Relaxed structures from a DFT study of an O vacancy near the interface of Al2O3 on GaN(0001)

They can include metastable forms and reference structures, such as a clean host or a free molecule. Learned potentials proposed many of the starting structures, and made any amorphous part.

A periodic cell (Al52Ga75H4N75O78, charge -1, net moment 1 μB), relaxed in r2SCAN:
284
Lattice="11.4785 0 0 -0.4415 11.47 0 -0.3313 -0.3754 23.6772" pbc="T T T"
N 8.734 2.459 0.108
N 2.527 4.01 0.075
N 10.949 4.79 0.118
N 7.871 5.501 0.062
N 4.768 6.264 0.13
N 0.806 10.099 0.053
N 6.54 0.173 0.233
N 0.336 1.693 0.191
N 1.691 7.063 0.238
N 6.98 8.551 0.169
N 3.911 9.371 0.188
N 10.05 7.839 0.271
N 9.155 10.895 0.287
Ga 5.163 1.48 0.674
Ga 2.16 2.2 0.695
Ga 7.357 3.738 0.672
Ga 4.323 4.476 0.724
Ga 6.56 6.759 0.744
Ga 2.553 10.627 0.748
Ga 8.3 0.733 0.846
Ga 10.469 3.015 0.757
Ga 1.222 5.247 0.785
Ga 9.586 6.019 0.793
Ga 3.497 7.566 0.784
Ga 0.342 8.357 0.808
Ga 5.686 9.822 0.805
Ga 10.965 11.339 0.791
Ga 8.692 9.083 0.873
N 5.187 1.442 2.67
N 2.115 2.205 2.672
N 10.503 2.975 2.717
N 7.399 3.73 2.68
N 4.31 4.493 2.702
N 1.229 5.266 2.735
N 6.532 6.787 2.728
N 3.444 7.561 2.737
N 2.546 10.625 2.715
N 10.957 11.379 2.741
N 8.29 0.695 2.779
N 9.618 6.021 2.753
N 0.36 8.332 2.758
N 8.732 9.094 2.809
N 5.654 9.857 2.757
Ga 3.434 0.939 3.34
Ga 5.641 3.219 3.324
Ga 2.553 3.981 3.347
Ga 7.843 5.504 3.349
Ga 4.768 6.275 3.344
Ga 6.51 0.183 3.362
Ga 0.355 1.701 3.351
Ga 8.729 2.487 3.366
Ga 10.944 4.753 3.377
Ga 1.68 7.047 3.376
Ga 10.066 7.807 3.381
Ga 6.962 8.567 3.39
Ga 3.877 9.354 3.357
Ga 0.799 10.112 3.392
Ga 9.182 10.886 3.392
N 6.52 0.181 5.318
N 3.426 0.936 5.305
N 0.35 1.693 5.316
N 8.743 2.469 5.329
N 5.645 3.224 5.293
N 2.543 3.983 5.314
N 10.946 4.748 5.338
N 7.852 5.516 5.311
N 4.761 6.289 5.307
N 1.668 7.041 5.334
N 10.067 7.807 5.339
N 6.97 8.587 5.343
N 3.87 9.354 5.318
N 0.786 10.105 5.343
N 9.187 10.882 5.347
Ga 5.189 1.447 5.945
Ga 7.409 3.738 5.947
Ga 4.317 4.5 5.92
Ga 6.533 6.795 5.942
Ga 3.435 7.565 5.944
Ga -0.085 -0.085 5.987
Ga 8.29 0.68 5.96
Ga 2.106 2.202 5.969
Ga 10.511 2.963 5.976
Ga 1.228 5.26 5.979
Ga 9.613 6.023 5.96
Ga 0.349 8.319 5.98
Ga 8.748 9.09 5.967
Ga 5.637 9.867 5.953
Ga 2.548 10.627 5.968
N -0.072 -0.097 7.947
N 8.293 0.667 7.917
N 5.176 1.449 7.896
N 2.098 2.199 7.935
N 10.52 2.95 7.942
N 7.416 3.738 7.902
N 4.315 4.51 7.869
N 9.61 6.019 7.915
N 6.543 6.812 7.892
N 3.428 7.572 7.897
N 0.349 8.31 7.939
N 8.767 9.088 7.923
N 5.633 9.88 7.905
N 2.535 10.627 7.921
N 1.219 5.258 7.957
Ga 8.738 2.45 8.541
Ga 5.636 3.233 8.503
Ga 2.573 3.978 8.54
Ga 4.77 6.3 8.485
Ga 6.979 8.615 8.513
Ga 3.865 9.361 8.538
Ga 6.511 0.201 8.557
Ga 3.424 0.93 8.582
Ga 0.351 1.668 8.627
Ga 10.907 4.747 8.578
Ga 7.844 5.527 8.556
Ga 1.679 7.054 8.573
Ga 10.068 7.786 8.583
Ga 0.792 10.081 8.609
Ga 9.196 10.877 8.575
N 5.633 3.254 10.431
N 4.782 6.322 10.409
N 6.989 8.667 10.447
N 6.485 0.249 10.508
N 3.4 0.924 10.54
N 8.741 2.451 10.482
N 2.602 3.976 10.504
N 7.816 5.533 10.521
N 10.071 7.751 10.54
N 3.854 9.373 10.48
N 9.218 10.885 10.524
N 0.346 1.635 10.627
N 10.877 4.743 10.556
N 1.699 7.029 10.559
N 0.802 10.018 10.575
Ga 1.226 5.216 11.006
Ga 10.476 2.928 11.146
Ga 7.393 3.719 11.052
Ga 4.379 4.559 11.069
Ga 6.512 6.869 11.072
Ga 3.491 7.585 11.091
Ga 8.774 9.108 11.092
Ga 5.631 9.921 11.068
Ga 8.28 0.666 11.178
Ga 5.144 1.524 11.176
Ga 2.124 2.214 11.205
Ga 2.539 10.609 11.207
Ga 9.536 6.02 11.281
Ga 0.34 8.236 11.254
Ga -0.509 11.269 11.297
H 8.313 0.606 12.711
O 1.104 5.036 12.839
O 6.585 7.387 12.835
O 4.778 1.962 12.947
O 7.318 3.372 12.878
O 4.781 4.79 12.908
O 3.879 7.505 12.894
O 9.074 8.962 12.92
O 5.326 9.993 12.883
O 1.839 2.46 13.042
O 10.396 3.009 13.084
O 9.034 6.129 13.14
O -0.248 10.712 13.092
O 2.556 10.824 13.089
O 0.226 7.854 13.163
Al 8.142 7.673 13.67
Al 5.606 3.324 13.751
Al 0.513 3.596 13.796
Al 5.295 8.38 13.818
Al 8.727 2.91 13.893
Al 4.027 6.062 13.928
Al 0.838 6.382 13.947
Al 4.157 10.887 13.955
Al 10.568 9.204 14.075
Al 1.131 11.143 14.307
Al 2.858 2.408 14.521
O 8.651 1.335 14.748
O -0.287 5.231 14.832
O 2.426 6.201 14.769
Al 9.336 5.74 14.931
O 6.963 8.623 14.854
O 5.54 0.475 15.004
O 4.12 3.631 14.991
O 4.256 9.418 14.992
O 5.084 6.859 15.064
O 9.646 7.632 15.1
O 3.053 0.738 15.196
O 0.417 0.788 15.178
O 6.646 2.982 15.235
O 8.971 4.019 15.194
O 0.706 9.629 15.23
O 9.438 10.254 15.21
Al 10.143 0.51 15.374
O 1.368 3.146 15.355
Al 7.026 1.176 15.599
O 7.52 5.944 15.654
Al 7.961 9.642 15.942
Al 6.498 7.322 16.144
Al 7.452 4.228 16.308
Al 4.507 0.84 16.498
Al 2.419 6.501 16.52
Al 0.623 1.993 16.635
Al -0.163 5.082 16.643
O 7.262 11.099 16.558
Al 4.348 3.976 16.735
Al 4.072 9.154 16.689
O 10.321 1.472 16.832
O 2.579 8.226 16.841
O 9.721 5.832 16.949
O 0.736 6.523 16.89
Al 0.967 9.106 16.893
Al 9.618 7.618 17.038
O 7.966 8.275 17.077
O 6.149 1.431 17.214
O 3.801 2.369 17.238
O 5.923 4.524 17.389
O 3.226 5.222 17.421
O 5.322 8.04 17.37
O 10.751 8.928 17.43
O 0.002 3.572 17.512
O 3.978 10.762 17.457
O 8.499 3.834 17.79
Al 9.553 2.469 18.038
Al 7.148 0.354 18.091
O 1.516 1.405 18.104
O 1.548 9.87 18.467
Al 9.044 5.384 18.713
O 8.492 1.195 18.757
Al 3.269 2.315 18.928
O 9.69 7.229 18.98
Al 5.085 7.679 19.112
Al 10.262 9.33 19.124
Al 1.526 -0.009 19.204
Al 5.883 4.617 19.248
O 5.904 10.772 19.252
O -0.64 11.047 19.285
Al 0.298 3.497 19.403
O 2.123 3.683 19.354
O 10.693 4.978 19.446
Al 2.925 5.327 19.403
O 4.649 6.005 19.444
O 3.741 8.827 19.395
O 8.667 10.137 19.371
Al 4.086 10.663 19.366
O 10.562 2.212 19.507
O 1.67 6.649 19.465
O 3.379 0.609 19.581
O 4.783 3.22 19.617
Al 9.851 0.511 19.699
O 7.524 5.266 19.71
Al 1.936 8.458 19.654
Al -0.21 6.686 19.833
O 6.571 8.049 19.91
Al 7.107 9.673 19.91
O 0.106 8.509 20.053
O 1.561 -0.246 21.135
O 6.694 1.968 21.344
O 0.521 3.668 21.316
O 3.073 5.147 21.306
O 3.959 10.647 21.317
O 9.305 0.639 21.421
Al 5.222 2.867 21.529
O 5.776 4.62 21.461
O 2.025 8.696 21.465
O 3.388 2.285 21.56
O 8.902 3.879 21.583
O 10.753 6.346 21.56
Al 3.147 0.467 21.681
Al 7.509 5.252 21.687
O 4.785 7.693 21.672
O 10.081 9.348 21.742
O 7.208 9.74 21.663
Al 0.463 9.625 21.778
Al 8.309 2.144 21.891
Al 2.234 3.67 21.86
Al 10.555 4.545 21.908
Al 4.574 5.917 21.923
Al 6.739 7.893 21.875
Al 3.664 9.024 22.007
Al 9.516 7.564 22.091
Al 8.74 10.47 22.14
H -0.021 1.294 22.847
H 6.254 -0.227 22.888
H 1.348 6.709 22.894
N 3.091 0.513 23.657
N 5.265 2.853 23.658

A periodic cell (Al52Ga75H4N75O78, charge +1, net moment 1 μB), relaxed in r2SCAN:
284
Lattice="11.4785 0 0 -0.4415 11.47 0 -0.3313 -0.3754 23.6772" pbc="T T T"
N 0.789 10.086 0.035
N 8.759 2.433 0.128
N 2.524 4.008 0.077
N 10.973 4.786 0.137
N 6.973 8.527 0.124
N 6.539 0.162 0.231
N 0.338 1.684 0.188
N 4.728 6.271 0.171
N 1.68 7.064 0.247
N 3.898 9.37 0.191
N 10.016 7.825 0.254
N 9.147 10.882 0.276
Ga 5.144 1.467 0.683
Ga 2.157 2.196 0.708
Ga 7.352 3.706 0.67
Ga 6.551 6.713 0.727
Ga 10.497 3.009 0.79
Ga 4.305 4.462 0.751
Ga 1.237 5.247 0.821
Ga 9.571 5.987 0.76
Ga 3.47 7.581 0.834
Ga 0.333 8.352 0.82
Ga 5.658 9.819 0.834
Ga 2.534 10.629 0.756
Ga 10.963 11.334 0.8
Ga 8.3 0.713 0.871
Ga 8.684 9.08 0.883
N 5.182 1.433 2.662
N 2.109 2.2 2.673
N 10.502 2.969 2.728
N 7.394 3.725 2.652
N 4.306 4.482 2.705
N 9.6 6.008 2.715
N 6.534 6.773 2.69
N 2.535 10.618 2.712
N 10.947 11.371 2.737
N 8.283 0.685 2.784
N 1.228 5.262 2.751
N 3.432 7.561 2.76
N 0.342 8.323 2.752
N 8.717 9.085 2.796
N 5.649 9.843 2.757
Ga 5.637 3.209 3.333
Ga 4.764 6.267 3.35
Ga 6.504 0.176 3.376
Ga 3.426 0.932 3.351
Ga 0.353 1.691 3.368
Ga 8.725 2.48 3.375
Ga 2.547 3.972 3.369
Ga 10.936 4.751 3.384
Ga 7.838 5.493 3.355
Ga 1.666 7.044 3.4
Ga 10.05 7.792 3.384
Ga 6.954 8.552 3.401
Ga 3.864 9.354 3.381
Ga 0.787 10.105 3.402
Ga 9.176 10.877 3.407
N 6.513 0.173 5.318
N 3.419 0.93 5.304
N 0.342 1.686 5.319
N 8.733 2.464 5.324
N 5.641 3.216 5.288
N 2.537 3.978 5.321
N 10.935 4.746 5.333
N 7.843 5.508 5.302
N 4.758 6.283 5.301
N 1.658 7.039 5.34
N 10.055 7.798 5.33
N 6.96 8.577 5.338
N 3.864 9.351 5.324
N 0.777 10.097 5.342
N 9.177 10.873 5.347
Ga 4.314 4.493 5.928
Ga 11.385 -0.093 5.996
Ga 8.282 0.674 5.97
Ga 5.182 1.441 5.953
Ga 2.099 2.195 5.98
Ga 10.502 2.958 5.979
Ga 7.401 3.731 5.958
Ga 1.218 5.255 5.987
Ga 9.604 6.017 5.969
Ga 6.526 6.787 5.953
Ga 3.429 7.56 5.951
Ga 0.336 8.313 5.99
Ga 8.739 9.082 5.977
Ga 5.631 9.862 5.966
Ga 2.538 10.621 5.977
N -0.083 -0.104 7.947
N 8.284 0.664 7.921
N 5.169 1.446 7.897
N 2.09 2.192 7.937
N 10.51 2.947 7.937
N 7.406 3.733 7.907
N 4.312 4.505 7.87
N 9.599 6.014 7.916
N 6.537 6.809 7.895
N 3.421 7.567 7.897
N 0.339 8.305 7.941
N 8.757 9.084 7.924
N 5.628 9.878 7.911
N 2.525 10.621 7.923
N 1.21 5.254 7.955
Ga 8.731 2.446 8.549
Ga 5.628 3.226 8.515
Ga 2.567 3.975 8.537
Ga 4.763 6.296 8.49
Ga 6.971 8.612 8.523
Ga 3.858 9.357 8.541
Ga 6.503 0.201 8.569
Ga 3.419 0.922 8.583
Ga 0.337 1.661 8.623
Ga 10.898 4.742 8.579
Ga 7.835 5.522 8.564
Ga 1.672 7.05 8.576
Ga 10.057 7.781 8.587
Ga 0.782 10.076 8.615
Ga 9.187 10.873 8.584
N 5.623 3.246 10.446
N 4.775 6.321 10.411
N 6.471 0.259 10.522
N 3.393 0.915 10.538
N 8.734 2.449 10.488
N 2.597 3.974 10.495
N 7.806 5.529 10.528
N 10.059 7.748 10.54
N 6.979 8.666 10.456
N 3.848 9.372 10.479
N 9.209 10.884 10.53
N 0.33 1.628 10.614
N 10.87 4.74 10.554
N 1.694 7.024 10.561
N 0.791 10.014 10.578
Ga 1.22 5.211 11.002
Ga 10.472 2.925 11.145
Ga 7.387 3.714 11.057
Ga 4.371 4.56 11.066
Ga 6.503 6.868 11.078
Ga 3.486 7.588 11.09
Ga 8.767 9.108 11.096
Ga 5.622 9.927 11.069
Ga 8.272 0.666 11.189
Ga 5.118 1.525 11.193
Ga 2.109 2.205 11.165
Ga 0.331 8.23 11.249
Ga 2.529 10.6 11.209
Ga 9.53 6.016 11.274
Ga -0.517 11.266 11.303
H 8.311 0.605 12.723
O 1.103 5.015 12.835
O 6.58 7.387 12.846
O 7.319 3.352 12.885
O 4.806 4.805 12.902
O 3.894 7.525 12.892
O 9.074 8.965 12.928
O 5.322 10.018 12.884
O 4.696 2 12.982
O 1.839 2.423 12.997
O 10.412 3.005 13.091
O 9.033 6.128 13.14
O -0.248 10.71 13.105
O 2.551 10.811 13.09
O 0.215 7.842 13.153
Al 8.142 7.673 13.664
Al 5.62 3.344 13.754
Al 0.558 3.554 13.774
Al 5.298 8.409 13.806
Al 8.749 2.917 13.894
Al 4.052 6.077 13.908
Al 0.847 6.375 13.926
Al 4.148 10.913 13.964
Al 10.575 9.201 14.067
Al 1.14 11.102 14.319
Al 2.955 2.366 14.401
O 2.445 6.196 14.732
O 8.68 1.346 14.76
O -0.271 5.263 14.856
Al 9.361 5.741 14.909
O 6.966 8.628 14.857
O 5.577 0.489 14.994
O 4.144 3.632 14.98
O 4.274 9.44 14.992
O 5.072 6.867 15.093
O 9.622 7.63 15.109
O 3.116 0.717 15.176
O 0.463 0.755 15.219
O 6.659 2.999 15.243
O 8.975 4.036 15.198
O 0.709 9.568 15.23
O 9.458 10.262 15.225
O 1.441 3.113 15.303
Al 10.181 0.521 15.379
Al 7.052 1.196 15.586
O 7.541 5.965 15.696
Al 7.968 9.657 15.923
Al 6.498 7.338 16.136
Al 7.462 4.245 16.301
Al 4.533 0.858 16.483
Al 2.482 6.528 16.462
Al 0.682 2.032 16.608
O 7.272 11.105 16.553
Al 4.335 3.981 16.706
Al -0.109 5.175 16.653
Al 4.11 9.189 16.681
O 10.355 1.543 16.812
O 0.771 6.679 16.81
O 2.664 8.224 16.858
Al 0.963 8.934 16.863
O 9.762 5.859 17.01
Al 9.576 7.628 17.009
O 7.954 8.315 17.103
O 6.171 1.453 17.21
O 3.835 2.378 17.259
O 5.91 4.54 17.387
O 3.199 5.222 17.4
O 5.363 8.084 17.392
O 10.741 8.88 17.447
O 0.122 3.651 17.487
O 4.009 10.783 17.474
O 8.497 3.862 17.808
Al 9.526 2.474 18.02
Al 7.152 0.353 18.063
O 1.549 1.426 18.119
O 1.545 9.82 18.448
Al 9.068 5.379 18.749
O 8.489 1.191 18.758
Al 3.261 2.305 18.922
O 9.636 7.22 19.082
Al 5.082 7.681 19.095
Al 10.286 9.333 19.106
Al 1.551 -0.033 19.162
Al 5.854 4.633 19.204
O 5.929 10.78 19.259
O -0.617 11.047 19.263
Al 0.326 3.496 19.36
O 2.157 3.689 19.36
Al 2.897 5.346 19.356
O 4.625 6.018 19.407
O 1.645 6.665 19.432
O 3.765 8.832 19.45
O 8.699 10.137 19.369
Al 4.103 10.666 19.36
O 10.573 2.221 19.459
O 10.729 4.985 19.452
O 3.396 0.603 19.601
Al 1.941 8.463 19.642
Al 9.882 0.519 19.652
O 4.822 3.222 19.68
O 7.526 5.159 19.82
Al -0.217 6.693 19.832
Al 7.14 9.657 19.843
O 6.554 8.035 19.997
O 0.1 8.518 20.087
O 1.573 -0.268 21.122
O 0.549 3.632 21.3
O 2.98 5.189 21.301
O 3.991 10.659 21.34
O 9.325 0.627 21.39
O 6.922 2.67 21.412
O 5.658 4.809 21.531
O 2.033 8.67 21.464
O 3.394 2.3 21.57
Al 5.156 3.004 21.566
O 9.133 3.774 21.57
Al 7.462 4.544 21.599
O 10.747 6.347 21.569
O 7.203 9.812 21.621
Al 3.145 0.471 21.676
O 4.8 7.685 21.738
O 10.045 9.325 21.738
Al 0.479 9.617 21.765
Al 8.501 2.128 21.945
Al 2.226 3.665 21.864
Al 10.665 4.548 21.941
Al 6.578 8.139 21.904
Al 4.404 5.95 21.995
Al 3.642 9.044 22.017
Al 9.62 7.599 22.112
Al 8.751 10.485 22.14
H -0.002 1.294 22.843
H 6.236 -0.275 22.89
H 1.359 6.709 22.904
N 3.081 0.508 23.649
N 5.254 2.843 23.637
N 7.536 5.095 23.586

A periodic cell (Al52Ga75H4N75O78, charge +1, net moment 1 μB), relaxed in r2SCAN:
284
Lattice="11.4785 0 0 -0.4415 11.47 0 -0.3313 -0.3754 23.6772" pbc="T T T"
N 0.795 10.068 0.016
N 8.773 2.422 0.13
N 2.541 3.994 0.09
N 10.002 7.811 0.074
N 6.971 8.517 0.122
N 6.551 0.151 0.23
N 0.351 1.67 0.191
N 10.991 4.753 0.166
N 4.734 6.264 0.181
N 3.916 9.364 0.199
N 9.169 10.867 0.25
N 1.697 7.048 0.259
Ga 5.154 1.451 0.686
Ga 2.167 2.183 0.713
Ga 7.364 3.687 0.681
Ga 9.587 6 0.709
Ga 6.558 6.708 0.728
Ga 0.299 8.317 0.747
Ga 10.506 2.988 0.805
Ga 4.32 4.454 0.757
Ga 1.251 5.236 0.833
Ga 3.475 7.577 0.836
Ga 8.712 9.043 0.813
Ga 5.678 9.806 0.836
Ga 2.538 10.609 0.75
Ga 10.975 11.318 0.785
Ga 8.318 0.692 0.854
N 5.187 1.421 2.665
N 2.116 2.188 2.678
N 10.508 2.953 2.739
N 7.401 3.71 2.66
N 4.313 4.472 2.712
N 9.607 6.006 2.683
N 6.537 6.761 2.691
N 0.333 8.308 2.705
N 8.73 9.068 2.749
N 2.538 10.605 2.707
N 10.954 11.36 2.725
N 8.291 0.67 2.772
N 1.236 5.249 2.761
N 3.437 7.554 2.764
N 5.656 9.834 2.76
Ga 3.43 0.918 3.349
Ga 5.642 3.198 3.334
Ga 7.849 5.486 3.338
Ga 4.767 6.259 3.349
Ga 6.512 0.166 3.369
Ga 0.36 1.676 3.366
Ga 8.731 2.462 3.372
Ga 2.554 3.961 3.372
Ga 10.936 4.746 3.368
Ga 1.662 7.041 3.38
Ga 10.053 7.783 3.362
Ga 6.97 8.543 3.378
Ga 3.871 9.345 3.375
Ga 0.786 10.083 3.377
Ga 9.182 10.855 3.38
N 6.515 0.167 5.314
N 3.421 0.921 5.305
N 0.346 1.676 5.32
N 8.734 2.453 5.323
N 5.641 3.208 5.29
N 2.539 3.968 5.326
N 10.934 4.738 5.325
N 7.846 5.5 5.293
N 4.757 6.275 5.302
N 1.656 7.033 5.329
N 10.057 7.791 5.316
N 6.966 8.571 5.324
N 3.865 9.344 5.322
N 0.778 10.085 5.325
N 9.18 10.862 5.329
Ga 5.184 1.431 5.95
Ga 7.402 3.723 5.948
Ga 4.315 4.486 5.927
Ga 6.528 6.781 5.938
Ga 3.426 7.552 5.943
Ga 8.286 0.663 5.959
Ga 2.102 2.186 5.98
Ga 10.504 2.951 5.969
Ga 1.218 5.25 5.974
Ga 9.605 6.01 5.955
Ga 0.337 8.306 5.978
Ga 8.741 9.075 5.961
Ga 5.634 9.854 5.953
Ga 2.536 10.611 5.968
Ga 10.945 11.365 5.981
N -0.083 -0.112 7.937
N 8.283 0.659 7.914
N 5.168 1.44 7.897
N 2.09 2.187 7.944
N 10.507 2.941 7.932
N 7.402 3.726 7.901
N 4.308 4.499 7.874
N 1.206 5.249 7.949
N 9.596 6.009 7.908
N 6.531 6.806 7.884
N 3.414 7.561 7.894
N 0.34 8.3 7.934
N 8.755 9.082 7.913
N 5.623 9.874 7.903
N 2.521 10.614 7.918
Ga 8.728 2.442 8.539
Ga 5.624 3.219 8.513
Ga 2.56 3.974 8.537
Ga 7.827 5.518 8.543
Ga 4.758 6.293 8.481
Ga 6.967 8.61 8.508
Ga 3.854 9.351 8.534
Ga 6.502 0.195 8.563
Ga 3.42 0.911 8.578
Ga 0.333 1.654 8.613
Ga 10.898 4.736 8.567
Ga 1.666 7.04 8.573
Ga 10.056 7.781 8.567
Ga 0.78 10.071 8.61
Ga 9.186 10.872 8.57
N 4.765 6.319 10.407
N 6.974 8.671 10.443
N 6.468 0.258 10.52
N 3.395 0.902 10.539
N 8.726 2.448 10.483
N 5.616 3.242 10.451
N 2.585 3.976 10.507
N 10.862 4.736 10.548
N 7.789 5.528 10.507
N 10.055 7.755 10.522
N 3.84 9.367 10.476
N 9.209 10.891 10.52
N 0.323 1.625 10.613
N 1.683 7.012 10.568
N 0.786 10.009 10.58
Ga 1.203 5.204 11.028
Ga 2.109 2.193 11.139
Ga 10.46 2.922 11.139
Ga 7.382 3.714 11.051
Ga 4.365 4.559 11.065
Ga 6.492 6.873 11.056
Ga 3.475 7.584 11.086
Ga 8.763 9.116 11.067
Ga 5.612 9.928 11.068
Ga 8.268 0.665 11.186
Ga 5.115 1.521 11.195
Ga 9.518 6.022 11.216
Ga 0.325 8.225 11.246
Ga 2.524 10.591 11.22
Ga -0.519 11.262 11.303
H 8.307 0.607 12.721
O 6.544 7.413 12.823
O 7.327 3.371 12.888
O 4.793 4.807 12.905
O 1.029 4.989 12.876
O 3.865 7.529 12.896
O 9.061 9.001 12.907
O 5.293 10.037 12.882
O 4.694 2.007 12.996
O 1.867 2.384 12.978
O 10.411 2.994 13.102
O 8.986 6.167 13.071
O -0.253 10.706 13.118
O 2.53 10.792 13.104
O 0.201 7.837 13.151
Al 8.099 7.726 13.616
Al 0.591 3.458 13.739
Al 5.63 3.358 13.763
Al 5.262 8.427 13.796
Al 8.743 2.924 13.92
Al 4.039 6.082 13.907
Al 0.821 6.373 13.957
Al 4.128 10.94 13.985
Al 10.565 9.211 14.051
Al 2.998 2.342 14.379
Al 1.127 11.071 14.353
O 2.432 6.188 14.74
O 8.684 1.355 14.773
Al 9.334 5.752 14.769
O 6.947 8.655 14.836
O 5.589 0.515 15.002
O 4.168 3.617 14.989
O -0.343 5.408 14.962
O 9.601 7.642 15.043
O 4.272 9.456 15.001
O 5.084 6.861 15.075
O 0.464 0.746 15.239
O 3.138 0.693 15.168
O 6.704 3.041 15.249
O 9.001 4.076 15.207
O 9.434 10.263 15.249
O 1.454 3.097 15.278
O 0.643 9.535 15.283
Al 10.181 0.529 15.406
Al 7.052 1.236 15.605
O 7.601 6.009 15.704
Al 7.899 9.722 15.908
Al 6.491 7.354 16.119
Al 7.499 4.291 16.34
Al 4.541 0.868 16.497
Al 2.484 6.531 16.471
Al 0.682 2.072 16.612
O 7.256 11.162 16.571
Al 4.35 3.982 16.715
Al 4.102 9.202 16.693
O 10.357 1.6 16.804
Al -0.207 5.302 16.766
O 0.774 6.767 16.839
Al 9.524 7.742 16.831
O 2.677 8.224 16.859
Al 0.918 8.842 16.918
O 7.927 8.373 17.083
O 6.166 1.499 17.222
O 3.824 2.383 17.26
O 5.932 4.554 17.393
O 3.214 5.226 17.394
O 9.761 6.093 17.357
O 5.363 8.083 17.373
O 0.114 3.724 17.485
O 4.03 10.798 17.479
O 10.681 8.789 17.605
O 8.552 3.95 17.836
Al 9.544 2.533 18.029
Al 7.149 0.41 18.089
O 1.528 1.444 18.126
O 1.543 9.814 18.437
O 8.497 1.249 18.752
Al 3.273 2.308 18.931
Al 9.079 5.448 18.95
Al 5.097 7.684 19.082
Al 1.547 -0.037 19.155
Al 5.867 4.63 19.221
O 2.178 3.695 19.35
Al 10.262 9.317 19.279
O 8.672 10.178 19.349
O 5.932 10.835 19.28
O -0.618 11.041 19.297
Al 0.357 3.496 19.369
Al 2.936 5.337 19.367
O 4.649 6.018 19.404
O 1.718 6.669 19.443
O 3.796 8.853 19.426
Al 4.117 10.685 19.369
O 10.588 2.24 19.453
O 10.794 5.013 19.515
Al 9.883 0.538 19.639
O 3.396 0.604 19.587
Al 1.994 8.479 19.645
O 4.836 3.218 19.678
O 9.561 7.216 19.849
O 7.508 5.155 19.87
Al 7.125 9.69 19.856
Al -0.079 6.662 19.993
O 6.561 8.059 19.961
O 0.192 8.502 20.109
O 1.597 -0.276 21.118
O 0.583 3.556 21.311
O 2.995 5.17 21.306
O 4.014 10.668 21.34
O 9.328 0.637 21.38
O 6.944 2.68 21.423
O 2.09 8.678 21.469
O 3.419 2.288 21.57
Al 5.175 2.996 21.581
O 9.159 3.803 21.582
O 5.65 4.795 21.55
O 10.061 9.345 21.618
O 7.219 9.794 21.628
Al 3.156 0.463 21.685
Al 7.461 4.557 21.651
O -0.468 6.284 21.719
O 4.821 7.676 21.725
Al 9.64 7.509 21.809
Al 0.514 9.606 21.761
Al 8.526 2.142 21.947
Al 2.251 3.645 21.882
Al 6.617 8.096 21.894
Al 10.734 4.51 21.981
Al 4.408 5.948 22.008
Al 3.687 9.048 22.031
Al 8.775 10.478 22.114
H 0.011 1.292 22.846
H 6.245 -0.288 22.888
H 1.357 6.66 22.917
N 5.265 2.828 23.646
N 7.534 5.072 23.604
N 3.089 0.495 23.653
